Relaxed structures from a DFT study of Si on Mo's site in a stack of amorphous SiO2 between Mo(110) electrodes with 1.8 more O per nm²

They can include metastable forms and reference structures, such as a clean host or a free molecule. Learned potentials proposed many of the starting structures, and made any amorphous part.

A periodic cell (Mo79O88Si43), relaxed in r2SCAN:
210
Lattice="10.3305 0 0 -0.961 10.8722 0 0.6395 -0.0669 28.3016" pbc="T T T"
Mo 0.269 2.506 0.014
Mo 5.131 6.5 0.047
Mo -0.428 10.74 0.048
Mo 8.188 0.53 0.138
Mo 2.981 1.779 0.113
Mo 8.024 3.157 0.058
Mo 5.351 3.826 0.067
Mo 2.801 4.357 0.061
Mo 7.773 5.938 0.11
Mo 2.468 7.253 0.059
Mo -0.061 7.856 0.081
Mo 7.384 8.618 0.059
Mo 2.138 9.935 0.174
Mo 4.416 0.059 2.183
Mo 9.405 1.447 2.229
Mo 1.486 3.489 2.224
Mo 9.178 4.171 2.235
Mo 6.548 4.854 2.227
Mo 3.91 5.534 2.193
Mo 8.933 6.878 2.206
Mo 6.266 7.583 2.202
Mo 3.66 8.236 2.238
Mo 1.01 8.936 2.241
Mo 8.714 9.598 2.199
Mo 6.047 10.316 2.204
Mo 1.711 0.789 2.281
Mo 6.767 2.159 2.252
Mo 4.179 2.794 2.254
Mo 1.246 6.197 2.258
Mo 8 3.151 4.447
Mo 5.093 6.553 4.449
Mo 8.232 0.449 4.475
Mo 5.599 1.114 4.474
Mo 2.941 1.777 4.459
Mo 0.284 2.495 4.477
Mo 5.344 3.837 4.475
Mo 2.706 4.511 4.459
Mo 0.054 5.216 4.458
Mo 7.744 5.88 4.456
Mo 2.474 7.232 4.458
Mo -0.183 7.926 4.466
Mo 7.492 8.61 4.451
Mo 4.863 9.275 4.454
Mo 2.226 9.955 4.481
Mo -0.431 10.646 4.473
Mo 1.495 3.513 6.638
Mo 6.305 7.587 6.645
Mo 4.406 0.089 6.66
Mo 1.735 0.801 6.724
Mo 6.775 2.135 6.739
Mo 4.144 2.8 6.73
Mo 9.183 4.195 6.705
Mo 6.526 4.846 6.658
Mo 3.881 5.55 6.703
Mo 1.239 6.232 6.721
Mo 8.913 6.935 6.674
Mo 3.674 8.236 6.705
Mo 1.046 8.946 6.667
Mo 6.079 10.298 6.735
Mo 9.437 1.455 6.751
Mo 8.723 9.631 6.752
Mo 2.967 1.714 8.798
Si 0.17 2.7 8.77
Mo 7.948 3.169 8.832
Mo 0.04 5.227 8.779
Mo 7.708 5.967 8.807
Mo 5.17 6.506 8.803
Mo 4.892 9.364 8.796
Mo 2.254 9.984 8.812
Mo 8.323 0.525 8.937
Mo 5.638 1.152 8.92
Mo 5.278 3.913 8.898
Mo 2.581 4.427 8.884
Mo -0.226 7.955 8.872
Mo 2.535 7.317 8.982
Mo 7.364 8.593 9.014
Mo -0.363 10.427 8.961
O 1.484 2.612 9.867
O 9.355 6.331 10.298
O 9.665 0.272 10.532
O 6.239 2.809 10.528
O 4.127 6.843 10.613
Si 1.23 8.638 10.84
Si 4.265 5.217 10.896
O 7.164 8.48 10.95
O 2.677 4.835 11.279
O 1.779 9.825 11.829
Si 9.793 6.474 11.891
Si 6.438 3.607 11.956
O 0.627 7.597 11.98
O 8.058 4.038 12.074
O 5.269 4.731 12.127
Si 9.753 0.324 12.151
O 0.208 5.08 12.336
Si 7.621 8.428 12.488
O 0.885 0.752 12.605
Si 1.749 4.61 12.593
O 8.766 1.461 12.72
O 8.51 7.055 12.719
O 8.516 9.748 12.798
O 1.916 3.07 13.024
O 4.042 9.841 13.03
O 6.624 2.704 13.329
Si 8.275 2.886 13.279
Si 2.451 10.066 13.269
O 6.361 8.539 13.507
Si 1.734 1.598 13.658
O 3.09 0.714 13.806
O 2.359 5.495 13.787
Si 5.096 9.305 14.143
O 1.947 9.002 14.406
O 9.174 3.342 14.553
O 5.443 10.651 14.985
O 0.965 1.831 15.08
O 4.328 8.243 15.095
Si 2.327 5.261 15.387
O 5.289 2.3 15.506
Si 2.788 8.265 15.595
Si 10.377 3.059 15.655
O 1.003 4.381 15.801
O 3.695 4.487 15.788
Si 6.194 1.021 15.972
O 2.27 6.772 15.98
O 7.683 1.521 16.327
Si 4.852 3.566 16.425
O 6.216 4.39 16.836
O 2.693 9.185 16.921
O 9.765 2.643 17.121
O 5.198 6.742 17.337
O 5.516 0.572 17.378
Si 8.643 1.544 17.617
O 0.282 9.785 17.702
O 4.241 2.936 17.79
Si 6.353 5.653 17.844
O 9.297 0.092 17.864
Si 1.839 9.94 18.048
O 7.907 6.114 18.063
O 3.104 0.644 18.249
Si 4.499 1.437 18.317
Si 9.329 9.988 18.656
Si 4.429 6.625 18.798
O 8.673 8.52 18.843
O 2.863 6.183 18.893
O 7.783 1.807 18.995
O 0.149 6.552 19.089
Si 8.88 6.937 19.113
O 5.536 5.482 19.289
O 4.671 8.04 19.502
O 2.161 9.274 19.463
O 5.213 1.529 19.764
Si 1.556 6.242 19.892
Si 6.754 1.122 20.079
O 5.834 10.366 20.102
O 9.768 10.658 20.078
O 8.325 6.643 20.597
O 1.384 4.843 20.691
Si 5.163 9.012 20.681
O 1.922 7.324 21.048
Si 2.276 8.904 21.017
O 6.326 8.265 21.511
O 3.785 9.263 21.536
O 7.107 1.647 21.559
Si -0.236 10.492 21.666
Si 7.337 7.027 21.798
O 1.143 9.669 21.865
Si 1.255 4.32 22.211
O 6.481 5.745 22.214
O 10.257 3.384 22.339
O 8.776 9.757 22.259
O 0.966 0.991 22.487
O 2.509 3.343 22.629
Si 7.397 1.55 23.131
O 8.197 7.423 23.114
Si 10.337 2.041 23.263
O 4.878 4.176 23.275
O 1.223 5.553 23.271
O 8.951 1.221 23.405
Si 5.754 5.476 23.616
Si 8.348 8.951 23.592
O 7.233 3.002 23.788
O 6.446 0.489 23.898
Si 3.547 3.507 23.858
O 4.83 6.698 24.091
O 7.011 9.363 24.406
O 9.628 9.085 24.578
O 0.466 2.543 24.742
O 4.317 9.118 24.721
O 3.978 2.229 24.757
O 6.811 5.243 24.846
Si 1.751 5.64 24.823
O 2.931 4.542 24.933
Si 5.623 10.083 24.891
O 2.429 7.128 25.049
Si 7.241 3.732 25.209
Si 4.011 7.583 25.161
O 0.467 5.082 25.71
O 8.656 3.57 25.993
Si 10.376 3.456 26.067
O 6.071 3.081 26.152
Si 9.748 9.032 26.156
Si 4.503 2.382 26.324
O 5.683 10.478 26.469
O 4.579 7.448 26.717
O 9.263 7.616 26.846
O 0.897 9.317 26.775
O 8.817 10.139 26.948
O 2.477 5.607 27.234
Mo 6.187 0.923 28.235
Mo 5.532 9.149 28.155
Mo 0.779 5.14 28.287

A periodic cell (Mo79O88Si43), relaxed in r2SCAN:
210
Lattice="10.3305 0 0 -0.961 10.8722 0 0.6395 -0.0669 28.3016" pbc="T T T"
Mo 0.304 2.508 0.01
Mo -0.393 10.743 0.04
Mo 8.225 0.529 0.138
Mo 3.013 1.784 0.108
Mo 8.058 3.168 0.059
Mo 5.389 3.829 0.064
Mo 2.835 4.359 0.063
Mo 7.807 5.948 0.108
Mo 5.165 6.498 0.052
Mo 2.501 7.257 0.062
Mo -0.019 7.865 0.082
Mo 7.422 8.627 0.062
Mo 2.175 9.941 0.178
Mo 4.451 0.063 2.182
Mo 9.44 1.451 2.225
Mo 1.522 3.496 2.219
Mo 9.212 4.174 2.228
Mo 6.585 4.86 2.233
Mo 3.945 5.537 2.192
Mo 8.968 6.884 2.206
Mo 6.298 7.586 2.205
Mo 3.695 8.241 2.244
Mo 1.045 8.938 2.247
Mo 8.745 9.6 2.198
Mo 6.082 10.318 2.207
Mo 1.744 0.789 2.279
Mo 6.803 2.165 2.251
Mo 4.215 2.798 2.254
Mo 1.281 6.203 2.263
Mo 2.981 1.782 4.447
Mo 8.039 3.154 4.447
Mo 8.27 0.453 4.467
Mo 5.634 1.116 4.475
Mo 0.324 2.5 4.475
Mo 5.376 3.845 4.477
Mo 2.753 4.512 4.459
Mo 0.089 5.222 4.453
Mo 7.783 5.882 4.456
Mo 5.131 6.567 4.454
Mo 2.51 7.233 4.472
Mo -0.154 7.933 4.467
Mo 7.532 8.612 4.454
Mo 4.894 9.286 4.459
Mo 2.258 9.957 4.492
Mo -0.398 10.652 4.471
Mo 1.542 3.51 6.625
Mo 4.437 0.094 6.669
Mo 1.782 0.793 6.705
Mo 6.818 2.147 6.736
Mo 4.203 2.796 6.713
Mo 9.227 4.192 6.708
Mo 6.573 4.857 6.664
Mo 3.932 5.548 6.721
Mo 1.274 6.24 6.699
Mo 8.968 6.931 6.688
Mo 6.34 7.595 6.651
Mo 3.703 8.248 6.724
Mo 1.069 8.95 6.683
Mo 8.761 9.643 6.743
Mo 6.101 10.296 6.718
Mo 9.473 1.471 6.751
Mo 3.023 1.775 8.773
Si 0.565 2.452 8.777
Mo 8.061 3.226 8.838
Mo 2.652 4.455 8.814
Mo 0.126 5.161 8.824
Mo 7.732 6.002 8.791
Mo 5.201 6.513 8.828
Mo 4.9 9.371 8.788
Mo 2.274 9.985 8.844
Mo 8.289 0.466 8.866
Mo 5.357 3.894 8.913
Mo -0.204 7.912 8.865
Mo -0.357 10.588 8.93
Mo 5.708 1.203 8.962
Mo 2.556 7.351 8.977
Mo 7.418 8.607 9.04
O 9.899 3.317 9.853
O 9.373 6.276 10.313
O 9.562 0.338 10.511
O 6.027 2.698 10.635
O 4.12 6.852 10.62
Si 1.181 8.635 10.837
Si 4.224 5.221 10.895
O 7.137 8.498 10.954
O 2.613 4.86 11.24
O 1.749 9.83 11.808
Si 9.775 6.471 11.908
Si 6.319 3.553 11.995
O 7.944 3.997 12.049
O 0.613 7.591 11.989
Si 9.695 0.362 12.124
O 5.178 4.712 12.152
O 0.175 5.092 12.41
O 0.839 0.828 12.515
Si 7.612 8.453 12.489
Si 1.73 4.631 12.59
O 8.487 7.072 12.715
O 8.692 1.444 12.765
O 8.528 9.766 12.764
O 1.931 3.086 12.987
O 4.014 9.86 13.022
Si 8.203 2.887 13.283
Si 2.419 10.071 13.25
O 6.556 2.701 13.394
O 6.355 8.584 13.509
Si 1.693 1.617 13.61
O 3.03 0.712 13.778
O 2.384 5.497 13.777
Si 5.067 9.32 14.137
O 1.92 9.003 14.384
O 9.117 3.371 14.537
O 0.908 1.849 15.023
O 5.389 10.653 15.005
O 4.302 8.237 15.067
Si 2.308 5.269 15.379
O 5.228 2.29 15.541
Si 10.333 3.077 15.619
Si 2.764 8.271 15.575
O 0.971 4.393 15.761
O 3.66 4.491 15.824
Si 6.158 1.025 15.992
O 2.24 6.782 15.968
O 7.652 1.531 16.32
Si 4.817 3.566 16.456
O 6.193 4.382 16.844
O 2.681 9.207 16.893
O 9.743 2.653 17.092
O 5.198 6.745 17.327
O 5.512 0.579 17.413
Si 8.627 1.553 17.601
O 0.276 9.816 17.68
O 9.283 0.1 17.844
O 4.224 2.942 17.832
Si 6.349 5.654 17.839
Si 1.833 9.942 18.038
O 7.906 6.11 18.051
O 3.109 0.637 18.295
Si 4.497 1.443 18.355
Si 9.32 9.999 18.634
Si 4.429 6.635 18.789
O 8.679 8.523 18.811
O 2.864 6.191 18.89
O 7.785 1.817 18.99
O 0.149 6.551 19.087
Si 8.88 6.942 19.096
O 5.537 5.498 19.289
O 2.134 9.226 19.434
O 4.674 8.054 19.484
O 5.224 1.539 19.797
Si 1.557 6.243 19.891
Si 6.769 1.127 20.084
O 5.845 10.371 20.096
O 9.751 10.663 20.063
O 8.319 6.662 20.58
O 1.392 4.843 20.69
Si 5.162 9.02 20.668
Si 2.269 8.9 20.998
O 1.925 7.317 21.054
O 6.312 8.267 21.51
O 3.776 9.279 21.509
O 7.148 1.637 21.563
Si -0.239 10.5 21.647
Si 7.337 7.036 21.788
O 1.139 9.676 21.838
Si 1.273 4.323 22.213
O 6.496 5.746 22.209
O 8.78 9.768 22.26
O 10.272 3.393 22.351
O 0.973 0.999 22.467
O 2.527 3.344 22.629
Si 7.423 1.549 23.138
O 8.205 7.429 23.098
Si 10.359 2.045 23.266
O 4.897 4.179 23.271
O 1.249 5.557 23.273
O 8.974 1.226 23.431
Si 5.775 5.476 23.613
Si 8.363 8.952 23.589
O 7.25 3.005 23.783
O 6.468 0.491 23.904
Si 3.569 3.508 23.856
O 4.855 6.7 24.093
O 7.032 9.362 24.412
O 9.647 9.072 24.573
O 0.504 2.543 24.743
O 4.34 9.119 24.729
O 4.005 2.229 24.753
O 6.837 5.245 24.84
Si 1.779 5.641 24.823
O 2.956 4.541 24.934
Si 5.647 10.084 24.897
O 2.457 7.128 25.055
Si 7.268 3.735 25.205
Si 4.04 7.582 25.167
O 0.497 5.083 25.713
O 8.685 3.571 25.983
Si 10.405 3.457 26.065
O 6.097 3.088 26.151
Si 9.774 9.024 26.152
Si 4.533 2.378 26.319
O 5.714 10.48 26.474
O 4.612 7.447 26.722
O 0.923 9.315 26.765
O 9.292 7.611 26.851
O 8.845 10.133 26.946
O 2.512 5.607 27.238
Mo 6.221 0.924 28.242
Mo 5.559 9.154 28.164
Mo 0.814 5.146 28.288

A periodic cell (Mo79O88Si43), relaxed in r2SCAN:
210
Lattice="10.3305 0 0 -0.961 10.8722 0 0.6395 -0.0669 28.3016" pbc="T T T"
Mo 0.312 2.516 0.012
Mo -0.379 10.745 0.042
Mo 8.234 0.539 0.142
Mo 3.034 1.786 0.114
Mo 8.069 3.177 0.055
Mo 5.405 3.836 0.068
Mo 2.842 4.364 0.07
Mo 7.825 5.951 0.111
Mo 5.179 6.503 0.058
Mo 2.518 7.265 0.067
Mo -0.005 7.876 0.085
Mo 7.42 8.636 0.062
Mo 2.185 9.944 0.176
Mo 4.469 0.069 2.191
Mo 9.455 1.458 2.225
Mo 1.545 3.502 2.222
Mo 9.227 4.183 2.231
Mo 6.601 4.863 2.237
Mo 3.968 5.543 2.202
Mo 8.984 6.889 2.207
Mo 6.316 7.594 2.213
Mo 3.711 8.246 2.247
Mo 1.064 8.944 2.247
Mo 8.766 9.608 2.202
Mo 6.097 10.327 2.212
Mo 1.763 0.796 2.279
Mo 6.819 2.173 2.26
Mo 4.234 2.804 2.257
Mo 1.299 6.208 2.26
Mo 8.058 3.162 4.449
Mo 8.283 0.465 4.47
Mo 5.649 1.127 4.486
Mo 3 1.792 4.461
Mo 0.343 2.499 4.466
Mo 5.403 3.85 4.502
Mo 2.768 4.526 4.455
Mo 0.107 5.225 4.455
Mo 7.8 5.886 4.465
Mo 5.149 6.57 4.462
Mo 2.527 7.244 4.471
Mo -0.128 7.93 4.464
Mo 7.546 8.612 4.454
Mo 4.918 9.291 4.471
Mo 2.276 9.97 4.496
Mo -0.374 10.657 4.465
Mo 1.566 3.536 6.603
Mo 4.446 0.132 6.691
Mo 1.777 0.825 6.724
Mo 9.482 1.464 6.732
Mo 4.211 2.81 6.746
Mo 9.257 4.196 6.713
Mo 6.594 4.855 6.674
Mo 3.952 5.564 6.73
Mo 1.296 6.251 6.722
Mo 8.976 6.927 6.685
Mo 6.371 7.592 6.674
Mo 3.723 8.263 6.728
Mo 1.099 8.965 6.681
Mo 8.798 9.627 6.695
Mo 6.117 10.299 6.717
Mo 6.844 2.153 6.781
Si 0.431 2.627 8.74
Mo 2.982 1.813 8.777
Mo 0.123 5.208 8.781
Mo 7.78 5.892 8.836
Mo 5.212 6.508 8.834
Mo 4.917 9.385 8.758
Mo 8.413 0.34 8.89
Mo 8.097 3.234 8.877
Mo 2.613 4.463 8.87
Mo -0.187 7.973 8.86
Mo 2.305 10.024 8.855
Mo -0.305 10.557 8.925
Mo 5.282 3.95 8.972
Mo 2.596 7.398 8.997
Mo 7.45 8.615 9.014
Mo 5.74 1.25 9.08
O 7.479 1.646 10.02
O 9.398 6.318 10.294
O 9.724 0.254 10.536
O 4.116 6.917 10.623
O 5.449 2.749 10.777
Si 1.216 8.614 10.847
Si 4.256 5.302 10.944
O 7.161 8.379 10.931
O 2.653 4.86 11.238
O 1.73 9.842 11.809
O 7.857 3.844 11.889
Si 9.796 6.465 11.896
Si 6.184 3.541 12.002
O 0.635 7.576 12.007
Si 9.701 0.289 12.15
O 5.213 4.853 12.221
O 0.175 5.05 12.332
Si 7.6 8.38 12.477
O 0.804 0.769 12.641
Si 1.731 4.605 12.561
O 8.628 1.343 12.732
O 8.497 7.011 12.722
O 8.512 9.688 12.764
O 1.915 3.054 12.937
O 4.005 9.84 12.999
Si 8.149 2.808 13.192
Si 2.416 10.08 13.246
O 6.508 2.709 13.398
O 6.33 8.54 13.48
Si 1.703 1.615 13.641
O 3.054 0.725 13.782
O 2.353 5.477 13.758
Si 5.054 9.296 14.116
O 9.105 3.314 14.423
O 1.909 9.018 14.382
O 4.283 8.218 15.049
O 5.361 10.633 14.989
O 0.947 1.895 15.057
Si 2.258 5.267 15.362
O 5.188 2.276 15.535
Si 10.286 3.093 15.569
Si 2.749 8.269 15.565
O 0.886 4.437 15.715
O 3.59 4.46 15.823
O 2.212 6.782 15.945
Si 6.125 1.008 15.974
O 7.621 1.511 16.293
Si 4.779 3.56 16.441
O 6.151 4.399 16.803
O 2.675 9.197 16.889
O 9.679 2.685 17.04
O 5.168 6.759 17.324
O 5.491 0.568 17.403
Si 8.599 1.56 17.57
O 0.27 9.798 17.679
O 9.295 0.127 17.82
O 4.22 2.943 17.833
Si 6.317 5.656 17.816
O 7.874 6.112 18.036
Si 1.827 9.943 18.028
O 3.087 0.644 18.267
Si 4.481 1.439 18.345
Si 9.306 10.004 18.617
Si 4.406 6.631 18.788
O 8.647 8.532 18.779
O 2.836 6.203 18.882
O 7.758 1.811 18.964
O 0.121 6.56 19.076
Si 8.85 6.952 19.075
O 5.506 5.476 19.263
O 2.152 9.251 19.43
O 4.67 8.032 19.51
O 5.205 1.526 19.789
Si 1.529 6.258 19.883
Si 6.754 1.122 20.07
O 5.831 10.366 20.084
O 9.73 10.656 20.053
O 8.291 6.684 20.562
O 1.372 4.861 20.691
Si 5.152 9.021 20.677
O 1.893 7.338 21.042
Si 2.261 8.915 20.993
O 7.145 1.636 21.546
O 6.306 8.287 21.532
O 3.766 9.281 21.516
Si -0.25 10.512 21.637
Si 7.329 7.051 21.787
O 1.133 9.697 21.829
Si 1.267 4.341 22.215
O 6.49 5.759 22.204
O 8.778 9.779 22.266
O 0.964 1.018 22.442
O 10.264 3.414 22.357
O 2.523 3.362 22.626
Si 7.42 1.55 23.122
O 8.211 7.433 23.091
Si 10.356 2.058 23.259
O 4.897 4.185 23.267
O 1.249 5.574 23.277
O 8.972 1.238 23.421
Si 5.778 5.48 23.611
Si 8.367 8.954 23.591
O 7.238 3.002 23.775
O 6.472 0.484 23.887
Si 3.567 3.517 23.853
O 4.859 6.701 24.102
O 7.039 9.363 24.419
O 9.651 9.067 24.577
O 0.51 2.543 24.737
O 4.345 9.122 24.727
O 4.005 2.238 24.751
O 6.846 5.245 24.832
Si 1.782 5.65 24.827
O 2.959 4.549 24.933
Si 5.651 10.088 24.892
O 2.462 7.135 25.062
Si 7.271 3.733 25.197
Si 4.045 7.588 25.172
O 0.504 5.085 25.72
O 8.691 3.564 25.971
O 6.101 3.093 26.148
Si 10.411 3.455 26.062
Si 9.778 9.025 26.155
Si 4.537 2.383 26.316
O 5.713 10.491 26.468
O 4.625 7.458 26.725
O 0.93 9.314 26.763
O 9.294 7.615 26.862
O 8.857 10.14 26.95
O 2.527 5.616 27.241
Mo 6.238 0.929 28.243
Mo 5.578 9.16 28.156
Mo 0.828 5.145 28.284

A periodic cell (Mo79O88Si43), relaxed in r2SCAN:
210
Lattice="10.3305 0 0 -0.961 10.8722 0 0.6395 -0.0669 28.3016" pbc="T T T"
Mo 0.296 2.537 0.012
Mo -0.401 10.768 0.043
Mo 8.212 0.561 0.141
Mo 3.005 1.813 0.115
Mo 8.048 3.199 0.057
Mo 5.38 3.861 0.063
Mo 2.827 4.386 0.059
Mo 7.805 5.975 0.113
Mo 5.154 6.529 0.051
Mo 2.488 7.289 0.059
Mo -0.031 7.896 0.085
Mo 7.399 8.662 0.061
Mo 2.165 9.973 0.177
Mo 4.445 0.096 2.183
Mo 9.432 1.482 2.224
Mo 1.513 3.528 2.224
Mo 9.206 4.206 2.227
Mo 6.576 4.895 2.23
Mo 3.939 5.572 2.192
Mo 8.96 6.916 2.209
Mo 6.292 7.622 2.206
Mo 3.685 8.274 2.236
Mo 1.038 8.97 2.247
Mo 8.744 9.636 2.205
Mo 6.074 10.351 2.211
Mo 1.74 0.823 2.283
Mo 6.795 2.2 2.253
Mo 4.207 2.833 2.254
Mo 1.273 6.233 2.261
Mo 2.972 1.815 4.448
Mo 8.028 3.196 4.445
Mo 8.263 0.49 4.469
Mo 5.626 1.154 4.477
Mo 0.314 2.537 4.466
Mo 5.369 3.883 4.479
Mo 2.737 4.548 4.465
Mo 0.077 5.259 4.459
Mo 7.777 5.92 4.455
Mo 5.119 6.609 4.45
Mo 2.509 7.27 4.464
Mo -0.152 7.967 4.473
Mo 7.522 8.648 4.463
Mo 4.892 9.326 4.465
Mo 2.254 9.995 4.49
Mo -0.404 10.678 4.468
Mo 1.531 3.542 6.612
Mo 6.547 4.912 6.629
Mo 4.429 0.137 6.674
Mo 1.756 0.838 6.719
Mo 9.45 1.483 6.709
Mo 6.804 2.184 6.744
Mo 4.179 2.839 6.719
Mo 9.225 4.223 6.725
Mo 3.926 5.591 6.72
Mo 1.279 6.268 6.728
Mo 8.941 6.973 6.689
Mo 6.351 7.642 6.664
Mo 3.709 8.289 6.717
Mo 1.079 8.976 6.669
Mo 6.114 10.339 6.748
Mo 8.755 9.68 6.763
Mo 2.959 1.808 8.78
Si 0.447 2.551 8.829
Mo 7.973 3.345 8.811
Mo 0.126 5.235 8.769
Mo 7.764 5.982 8.821
Mo 5.22 6.57 8.813
Mo 4.937 9.432 8.797
Mo 2.279 10.015 8.839
Mo 5.688 1.221 8.949
Mo 5.327 3.938 8.888
Mo 2.588 4.413 8.879
Mo -0.164 7.953 8.868
Mo -0.277 10.511 8.938
Mo 8.362 0.569 8.953
Mo 2.602 7.395 8.99
Mo 7.402 8.691 9.124
O 9.377 2.295 9.827
O 9.404 6.339 10.293
O 8.661 10.776 10.539
O 6.129 2.732 10.553
O 4.141 6.836 10.625
Si 1.25 8.573 10.845
Si 4.285 5.206 10.88
O 7.159 8.361 11.019
O 2.674 4.811 11.223
O 1.809 9.787 11.793
Si 9.816 6.442 11.899
Si 6.387 3.535 11.959
O 8.012 3.955 12.038
O 0.647 7.563 12.016
Si 9.725 0.19 12.136
O 5.245 4.689 12.137
O 0.212 5.032 12.312
O 0.858 0.681 12.541
Si 1.754 4.557 12.542
O 8.727 1.35 12.645
Si 7.624 8.335 12.557
O 8.532 6.971 12.759
O 1.896 2.996 12.903
O 8.508 9.656 12.888
O 4.057 9.782 13.023
Si 8.256 2.783 13.215
Si 2.466 10.027 13.239
O 6.604 2.613 13.315
Si 1.719 1.539 13.579
O 6.356 8.448 13.564
O 3.088 0.681 13.739
O 2.389 5.406 13.747
Si 5.088 9.245 14.159
O 1.937 8.982 14.382
O 9.167 3.242 14.482
O 0.973 1.782 15.01
O 5.421 10.6 14.992
O 4.299 8.19 15.097
Si 2.315 5.209 15.351
O 5.275 2.268 15.506
Si 10.368 2.995 15.591
Si 2.754 8.223 15.575
O 0.985 4.325 15.735
O 3.682 4.457 15.794
O 2.224 6.726 15.925
Si 6.179 0.983 15.964
O 7.671 1.481 16.306
Si 4.846 3.538 16.425
O 6.21 4.366 16.831
O 2.66 9.133 16.908
O 9.767 2.591 17.065
O 5.211 6.728 17.329
O 5.51 0.538 17.374
Si 8.637 1.513 17.591
O 0.271 9.757 17.704
O 4.244 2.91 17.793
Si 6.355 5.63 17.839
O 9.286 0.063 17.858
Si 1.83 9.915 18.035
O 7.91 6.086 18.064
O 3.096 0.621 18.219
Si 4.495 1.407 18.311
Si 9.319 9.966 18.656
Si 4.438 6.619 18.789
O 8.664 8.499 18.846
O 2.869 6.188 18.877
O 7.78 1.795 18.97
O 0.154 6.54 19.081
Si 8.882 6.916 19.11
O 5.534 5.466 19.283
O 4.688 8.031 19.494
O 2.178 9.271 19.454
O 5.21 1.497 19.758
Si 1.564 6.239 19.881
Si 6.76 1.113 20.067
O 5.852 10.358 20.1
O 9.765 10.646 20.072
O 8.337 6.625 20.598
O 1.407 4.84 20.682
Si 5.177 9.003 20.674
O 1.925 7.322 21.037
Si 2.286 8.901 21.008
O 7.116 1.655 21.542
O 6.34 8.259 21.505
O 3.797 9.253 21.527
Si -0.228 10.491 21.658
Si 7.351 7.023 21.797
O 1.154 9.671 21.854
Si 1.276 4.323 22.205
O 6.493 5.744 22.214
O 10.276 3.391 22.332
O 8.788 9.757 22.26
O 0.978 0.993 22.473
O 2.527 3.344 22.629
Si 7.41 1.558 23.114
O 8.209 7.423 23.112
Si 10.353 2.046 23.253
O 4.892 4.184 23.277
O 1.247 5.56 23.26
O 8.964 1.23 23.388
Si 5.771 5.481 23.619
Si 8.359 8.951 23.592
O 7.246 3.006 23.78
O 6.461 0.493 23.878
Si 3.563 3.513 23.86
O 4.853 6.706 24.099
O 7.023 9.369 24.405
O 9.638 9.085 24.58
O 0.484 2.547 24.732
O 4.331 9.129 24.714
O 3.999 2.236 24.759
O 6.834 5.247 24.843
Si 1.771 5.651 24.813
O 2.946 4.548 24.933
Si 5.636 10.096 24.883
O 2.449 7.137 25.041
Si 7.265 3.736 25.202
Si 4.03 7.596 25.161
O 0.488 5.093 25.7
O 8.68 3.575 25.982
Si 10.4 3.467 26.058
O 6.095 3.092 26.151
Si 9.763 9.05 26.158
Si 4.526 2.396 26.323
O 5.694 10.504 26.458
O 4.597 7.473 26.719
O 0.914 9.337 26.767
O 9.277 7.64 26.861
O 8.842 10.168 26.946
O 2.502 5.635 27.236
Mo 6.219 0.953 28.238
Mo 5.566 9.183 28.152
Mo 0.806 5.172 28.287
